Relaxed structures: Ag2CdP2S6

One point defect at a time was put into a sheet of Ag2CdP2S6: P-on-S antisite; P-on-Ag antisite. The perfect cell has 33 atoms. Its lattice was held, and the atoms relaxed.

A sheet of Ag2CdP2S6, relaxed in HSE06 (our DFT code):
33
Lattice="0.0074 11.139 0 -9.6503 -5.5631 0 0 0 16.6497" pbc="T T F"
S -8.789 -2.051 6.564
S -5.012 -0.016 6.564
S -8.662 2.238 6.564
S -2.231 2.233 6.564
S -5.569 3.517 6.564
S -8.223 5.555 6.564
S -1.792 5.551 6.564
S -5.443 7.805 6.564
S -2.35 9.084 6.564
Ag -7.487 0.057 6.781
Ag -1.056 0.053 6.781
Ag -4.268 5.624 6.781
P -4.273 -1.802 7.192
P -7.485 3.77 7.192
P -1.054 3.766 7.192
Cd -7.49 -3.656 8.325
Cd -4.271 1.911 8.325
Cd -1.051 7.479 8.325
P -4.273 -1.802 9.458
P -7.485 3.77 9.458
P -1.054 3.766 9.458
Ag -7.487 0.057 9.869
Ag -1.056 0.053 9.869
Ag -4.268 5.624 9.869
S -9.529 -3.331 10.086
S -6.189 -2.052 10.086
S -3.532 -0.017 10.086
S -6.31 2.236 10.086
S -9.401 3.519 10.086
S -2.97 3.515 10.086
S -0.313 5.55 10.086
S -6.744 5.554 10.086
S -3.091 7.803 10.086

A sheet of Ag2CdP2S6, relaxed in PBEsol (our DFT code):
33
Lattice="0.0073 10.9696 0 -9.5036 -5.4785 0 0 0 16.6497" pbc="T T F"
S -8.614 -2.012 6.557
S -4.962 0.016 6.557
S -8.545 2.164 6.557
S -2.211 2.16 6.557
S -5.443 3.47 6.557
S -8.125 5.503 6.557
S -1.792 5.499 6.557
S -5.374 7.647 6.557
S -2.273 8.953 6.557
Ag -7.374 0.056 6.872
Ag -1.04 0.052 6.872
Ag -4.203 5.539 6.872
P -4.208 -1.774 7.185
P -7.371 3.712 7.185
P -1.038 3.708 7.185
Cd -7.376 -3.601 8.325
Cd -4.206 1.882 8.325
Cd -1.035 7.365 8.325
P -4.208 -1.774 9.464
P -7.371 3.712 9.464
P -1.038 3.708 9.464
Ag -7.374 0.056 9.778
Ag -1.04 0.052 9.778
Ag -4.203 5.539 9.778
S -9.37 -3.32 10.092
S -6.136 -2.014 10.092
S -3.451 0.015 10.092
S -6.2 2.162 10.092
S -9.299 3.473 10.092
S -2.966 3.469 10.092
S -6.614 5.502 10.092
S -0.281 5.498 10.092
S -3.029 7.645 10.092

A sheet of Ag2CdP2S6, relaxed in r2SCAN (our DFT code):
33
Lattice="0.0074 11.1175 0 -9.6317 -5.5524 0 0 0 16.6497" pbc="T T F"
S -8.761 -2.039 6.561
S -5.014 -0.011 6.561
S -8.644 2.22 6.561
S -2.225 2.216 6.561
S -5.548 3.517 6.561
S -1.801 5.546 6.561
S -8.219 5.55 6.561
S -5.431 7.777 6.561
S -2.335 9.074 6.561
Ag -7.473 0.057 6.858
Ag -1.054 0.052 6.858
Ag -4.26 5.613 6.858
P -4.265 -1.798 7.184
P -7.47 3.763 7.184
P -1.052 3.758 7.184
Cd -7.475 -3.649 8.325
Cd -4.262 1.907 8.325
Cd -1.049 7.464 8.325
P -4.265 -1.798 9.465
P -7.47 3.763 9.465
P -1.052 3.758 9.465
Ag -7.473 0.057 9.792
Ag -1.054 0.052 9.792
Ag -4.26 5.613 9.792
S -9.512 -3.338 10.089
S -6.188 -2.041 10.089
S -3.513 -0.012 10.089
S -6.299 2.219 10.089
S -9.393 3.52 10.089
S -2.975 3.516 10.089
S -6.719 5.549 10.089
S -0.3 5.545 10.089
S -3.086 7.775 10.089

A sheet of Ag2CdP2S6, relaxed in r2SCAN+D4 (our DFT code):
33
Lattice="0.0074 11.0731 0 -9.5933 -5.5302 0 0 0 16.6497" pbc="T T F"
S -8.721 -2.035 6.561
S -4.993 -0.005 6.561
S -8.615 2.209 6.561
S -2.222 2.205 6.561
S -5.521 3.499 6.561
S -8.185 5.534 6.561
S -1.792 5.53 6.561
S -5.415 7.744 6.561
S -2.321 9.034 6.561
Ag -7.443 0.056 6.868
Ag -1.05 0.052 6.868
Ag -4.243 5.591 6.868
P -4.248 -1.791 7.185
P -7.441 3.748 7.185
P -1.048 3.743 7.185
Cd -7.446 -3.635 8.325
Cd -4.245 1.9 8.325
Cd -1.045 7.434 8.325
P -4.248 -1.791 9.464
P -7.441 3.748 9.464
P -1.048 3.743 9.464
Ag -7.443 0.056 9.781
Ag -1.05 0.052 9.781
Ag -4.243 5.591 9.781
S -9.468 -3.327 10.089
S -6.168 -2.037 10.089
S -3.501 -0.006 10.089
S -6.268 2.208 10.089
S -9.36 3.502 10.089
S -2.967 3.498 10.089
S -6.693 5.533 10.089
S -0.3 5.529 10.089
S -3.068 7.742 10.089

A sheet of Ag2CdP2S6, relaxed in LDA (CP2K):
33
Lattice="0.0072 10.8835 0 -9.429 -5.4355 0 0 0 16.6497" pbc="T T F"
S -8.542 -1.995 6.557
S -4.926 0.019 6.557
S -8.478 2.143 6.557
S -2.195 2.139 6.557
S -5.397 3.444 6.557
S -8.065 5.463 6.557
S -1.781 5.459 6.557
S -5.333 7.583 6.557
S -2.251 8.884 6.557
Ag -7.316 0.056 6.908
Ag -1.032 0.051 6.908
Ag -4.17 5.495 6.908
P -4.175 -1.76 7.191
P -7.313 3.683 7.191
P -1.03 3.679 7.191
Cd -7.318 -3.572 8.325
Cd -4.173 1.867 8.325
Cd -1.027 7.307 8.325
P -4.175 -1.76 9.459
P -7.313 3.683 9.459
P -1.03 3.679 9.459
Ag -7.316 0.056 9.742
Ag -1.032 0.051 9.742
Ag -4.17 5.495 9.742
S -9.295 -3.298 10.093
S -6.092 -1.997 10.093
S -3.421 0.018 10.093
S -6.15 2.141 10.093
S -9.23 3.447 10.093
S -2.947 3.443 10.093
S -6.559 5.462 10.093
S -0.276 5.458 10.093
S -3.005 7.581 10.093

A neutral P-on-S antisite in a sheet of Ag2CdP2S6, 33-atom cell, spin-polarized, relaxed in HSE06 (our DFT code):
33
Lattice="0.0074 11.139 0 -9.6503 -5.5631 0 0 0 16.6497" pbc="T T F"
S -8.239 5.487 6.392
S -8.693 2.171 6.508
S -5.582 3.459 6.467
S -8.82 -2.06 6.597
S -5.01 -0.048 6.566
S -2.23 2.199 6.635
S -1.847 5.521 6.622
S -5.45 7.78 6.625
S -2.361 9.054 6.572
Ag -7.475 0.026 6.782
Ag -1.045 0.012 6.751
Ag -4.34 5.575 6.908
P -7.508 3.721 7.062
P -4.275 -1.822 7.228
P -1.081 3.756 7.257
Cd -7.6 -3.662 8.293
Cd -4.294 1.913 8.313
Cd -1.055 7.486 8.327
P -7.461 3.765 9.328
P -4.255 -1.768 9.5
P -1.066 3.791 9.525
P -6.596 5.656 9.839
Ag -7.49 0.031 9.878
Ag -1.038 0.106 9.856
S -6.324 2.218 10.007
S -9.363 3.583 10.025
S -6.154 -2.037 10.135
S -3.507 0.031 10.081
S -2.983 3.538 10.134
S -0.314 5.586 10.111
Ag -4.196 5.693 10.072
S -9.532 -3.282 10.17
S -3.022 7.878 10.153

A neutral P-on-S antisite in a sheet of Ag2CdP2S6, 33-atom cell, spin-polarized, relaxed in PBEsol (our DFT code):
33
Lattice="0.0073 10.9696 0 -9.5036 -5.4785 0 0 0 16.6497" pbc="T T F"
S -4.943 0.012 6.497
S -8.541 2.126 6.51
S -5.443 3.447 6.488
S -8.121 5.468 6.461
S -5.373 7.642 6.532
S -2.266 8.932 6.526
S -2.187 2.135 6.627
S -1.806 5.464 6.625
S -8.59 -2.039 6.679
Ag -7.347 0.039 6.871
Ag -1.019 0.017 6.86
Ag -4.237 5.518 6.936
P -4.205 -1.779 7.143
P -7.371 3.686 7.125
P -1.029 3.687 7.274
Cd -4.248 1.891 8.301
Cd -1.016 7.378 8.313
Cd -7.365 -3.736 8.352
P -4.216 -1.736 9.419
P -7.348 3.766 9.404
P -1.056 3.71 9.548
Ag -7.443 0.072 9.768
Ag -1.029 0.111 9.768
Ag -4.177 5.543 9.825
S -6.141 -1.955 10.047
S -6.237 2.158 10.038
S -9.305 3.521 10.009
S -3.443 0.046 10.05
S -2.992 3.447 10.148
S -3.042 7.683 10.074
S -9.358 -3.285 10.19
S -0.336 5.525 10.156
P -6.544 5.571 10.157

A neutral P-on-S antisite in a sheet of Ag2CdP2S6, 33-atom cell, spin-polarized, relaxed in r2SCAN (our DFT code):
33
Lattice="0.0074 11.1175 0 -9.6317 -5.5524 0 0 0 16.6497" pbc="T T F"
S -8.23 5.479 6.373
S -8.671 2.153 6.498
S -5.556 3.461 6.457
S -8.791 -2.043 6.602
S -5.008 -0.044 6.552
S -2.218 2.179 6.635
S -1.87 5.512 6.632
S -5.431 7.751 6.621
S -2.341 9.046 6.567
Ag -1.031 0.012 6.832
Ag -7.455 0.029 6.866
P -7.489 3.714 7.048
Ag -4.351 5.558 7.051
P -4.263 -1.818 7.217
P -1.079 3.75 7.256
Cd -7.584 -3.68 8.285
Cd -4.288 1.911 8.305
Cd -1.047 7.47 8.324
P -7.439 3.766 9.328
P -4.252 -1.759 9.503
P -1.064 3.782 9.538
Ag -7.486 0.03 9.791
Ag -1.04 0.112 9.763
P -6.576 5.649 9.853
S -6.317 2.199 10.001
S -9.354 3.592 10.012
Ag -4.187 5.683 10.012
S -6.157 -2.022 10.127
S -3.492 0.041 10.08
S -2.99 3.532 10.14
S -0.309 5.582 10.121
S -9.514 -3.288 10.177
S -3.019 7.858 10.154

A neutral P-on-S antisite in a sheet of Ag2CdP2S6, 33-atom cell, spin-polarized, relaxed in r2SCAN+D4 (our DFT code):
33
Lattice="0.0074 11.0731 0 -9.5933 -5.5302 0 0 0 16.6497" pbc="T T F"
S -8.194 5.465 6.372
S -4.985 -0.038 6.549
S -8.643 2.145 6.496
S -5.529 3.444 6.456
S -8.753 -2.035 6.601
S -2.214 2.169 6.634
S -1.867 5.497 6.636
S -5.413 7.717 6.618
S -2.327 9.006 6.567
Ag -1.026 0.012 6.838
Ag -7.424 0.031 6.871
P -7.459 3.7 7.048
Ag -4.338 5.535 7.077
P -4.246 -1.811 7.216
P -1.075 3.736 7.258
Cd -7.553 -3.667 8.28
Cd -4.271 1.904 8.303
Cd -1.04 7.44 8.324
P -7.408 3.751 9.325
P -4.236 -1.752 9.5
P -1.06 3.766 9.537
Ag -7.459 0.027 9.784
Ag -1.038 0.112 9.754
P -6.549 5.63 9.855
S -6.287 2.187 9.999
S -9.32 3.575 10.01
Ag -4.164 5.661 10.017
S -6.139 -2.021 10.123
S -3.481 0.046 10.079
S -2.983 3.509 10.14
S -0.311 5.564 10.124
S -9.469 -3.278 10.176
S -2.999 7.826 10.153

A neutral P-on-Ag antisite in a sheet of Ag2CdP2S6, 33-atom cell, relaxed in HSE06 (our DFT code):
33
Lattice="0.0074 11.139 0 -9.6503 -5.5631 0 0 0 16.6497" pbc="T T F"
S -8.796 -2.049 6.529
S -5.01 -0.023 6.529
S -8.657 2.243 6.529
S -5.564 3.565 6.521
S -1.837 5.532 6.521
S -5.404 7.776 6.521
S -2.23 2.226 6.567
S -8.23 5.558 6.567
S -2.344 9.088 6.567
Ag -7.487 0.057 6.712
Ag -1.056 0.053 6.761
P -4.285 -1.816 7.157
P -7.466 3.766 7.157
P -1.06 3.783 7.157
Ag -4.268 5.624 7.51
Cd -7.445 -3.649 8.258
Cd -4.299 1.946 8.258
Cd -1.067 7.436 8.258
P -4.284 -1.785 9.423
P -7.494 3.752 9.423
P -1.034 3.767 9.423
Ag -7.487 0.057 9.806
Ag -1.056 0.053 9.828
S -9.511 -3.333 10.043
S -3.54 0 10.043
S -9.412 3.504 10.043
P -4.268 5.624 9.982
S -6.197 -2.055 10.055
S -6.304 2.23 10.055
S -0.311 5.558 10.055
S -2.925 3.501 10.153
S -6.778 5.523 10.153
S -3.101 7.849 10.153

A neutral P-on-Ag antisite in a sheet of Ag2CdP2S6, 33-atom cell, relaxed in PBEsol (our DFT code):
33
Lattice="0.0073 10.9696 0 -9.5036 -5.4785 0 0 0 16.6497" pbc="T T F"
S -8.621 -2.012 6.522
S -4.959 0.01 6.522
S -8.541 2.17 6.522
S -5.436 3.533 6.518
S -1.85 5.474 6.518
S -5.324 7.609 6.518
S -2.213 2.152 6.552
S -8.132 5.508 6.552
S -2.265 8.956 6.552
Ag -7.374 0.056 6.798
Ag -1.04 0.052 6.842
P -4.217 -1.789 7.146
P -7.354 3.712 7.146
P -1.046 3.723 7.146
Ag -4.203 5.539 7.552
Cd -7.314 -3.604 8.262
Cd -4.234 1.937 8.262
Cd -1.069 7.313 8.262
P -4.208 -1.742 9.425
P -7.399 3.696 9.425
P -1.01 3.692 9.425
Ag -7.374 0.056 9.709
Ag -1.04 0.052 9.737
S -9.332 -3.336 10.04
S -3.457 0.055 10.04
S -9.331 3.448 10.04
P -4.203 5.539 9.969
S -6.133 -2.009 10.059
S -6.205 2.163 10.059
S -0.279 5.493 10.059
S -2.901 3.422 10.18
S -6.688 5.469 10.18
S -3.021 7.725 10.18

A neutral P-on-Ag antisite in a sheet of Ag2CdP2S6, 33-atom cell, relaxed in r2SCAN (our DFT code):
33
Lattice="0.0074 11.1175 0 -9.6317 -5.5524 0 0 0 16.6497" pbc="T T F"
S -8.769 -2.038 6.525
S -5.011 -0.018 6.525
S -8.639 2.226 6.525
S -5.543 3.573 6.513
S -1.851 5.522 6.513
S -5.385 7.745 6.513
S -2.226 2.207 6.559
S -8.227 5.555 6.559
S -2.327 9.078 6.559
Ag -7.473 0.057 6.78
Ag -1.054 0.052 6.832
P -4.275 -1.814 7.146
P -7.451 3.762 7.146
P -1.06 3.775 7.146
Ag -4.26 5.613 7.564
Cd -7.42 -3.649 8.255
Cd -4.29 1.955 8.255
Cd -1.077 7.416 8.255
P -4.272 -1.774 9.429
P -7.488 3.744 9.429
P -1.027 3.752 9.429
Ag -7.473 0.057 9.718
Ag -1.054 0.052 9.752
S -9.483 -3.345 10.039
S -3.522 0.016 10.039
S -9.413 3.499 10.039
P -4.26 5.613 9.998
S -6.192 -2.042 10.055
S -6.296 2.216 10.055
S -0.3 5.549 10.055
S -2.917 3.475 10.171
S -6.783 5.52 10.171
S -3.079 7.845 10.171

A neutral P-on-Ag antisite in a sheet of Ag2CdP2S6, 33-atom cell, relaxed in r2SCAN+D4 (our DFT code):
33
Lattice="0.0074 11.0731 0 -9.5933 -5.5302 0 0 0 16.6497" pbc="T T F"
S -8.73 -2.033 6.526
S -4.989 -0.013 6.526
S -8.609 2.216 6.526
S -5.514 3.559 6.511
S -1.848 5.506 6.511
S -5.367 7.708 6.511
S -2.223 2.196 6.558
S -8.193 5.539 6.558
S -2.313 9.037 6.558
Ag -7.443 0.056 6.788
Ag -1.05 0.052 6.841
P -4.258 -1.809 7.146
P -7.42 3.748 7.146
P -1.058 3.761 7.146
Ag -4.243 5.591 7.574
Cd -7.387 -3.636 8.256
Cd -4.273 1.952 8.256
Cd -1.076 7.384 8.256
P -4.253 -1.767 9.427
P -7.458 3.731 9.427
P -1.024 3.736 9.427
Ag -7.443 0.056 9.707
Ag -1.05 0.052 9.742
S -9.439 -3.334 10.036
S -3.509 0.023 10.036
S -9.381 3.48 10.036
P -4.243 5.591 10.002
S -6.17 -2.038 10.055
S -6.265 2.206 10.055
S -0.301 5.532 10.055
S -2.909 3.453 10.174
S -6.761 5.505 10.174
S -3.058 7.815 10.174

A neutral P-on-Ag antisite in a sheet of Ag2CdP2S6, 33-atom cell, relaxed in LDA (CP2K):
33
Lattice="0.0072 10.8835 0 -9.429 -5.4355 0 0 0 16.6497" pbc="T T F"
S -8.548 -1.997 6.523
S -4.922 0.015 6.523
S -8.477 2.149 6.523
S -2.196 2.13 6.548
S -5.39 3.512 6.523
S -1.844 5.431 6.523
S -8.071 5.468 6.548
S -5.278 7.542 6.523
S -2.244 8.887 6.548
Ag -7.316 0.056 6.832
Ag -1.032 0.051 6.879
P -4.182 -1.772 7.153
P -7.299 3.683 7.153
P -1.037 3.691 7.153
Ag -4.17 5.495 7.547
Cd -7.247 -3.584 8.263
Cd -4.198 1.935 8.263
Cd -1.073 7.251 8.263
P -4.173 -1.724 9.42
P -7.346 3.667 9.42
P -0.999 3.659 9.42
Ag -7.316 0.056 9.669
Ag -1.032 0.051 9.701
S -9.253 -3.316 10.04
S -3.427 0.064 10.04
S -9.267 3.419 10.04
P -4.17 5.495 9.962
S -6.085 -1.991 10.06
S -6.158 2.144 10.06
S -0.274 5.449 10.06
S -2.879 3.389 10.181
S -6.64 5.43 10.181
S -2.992 7.667 10.181
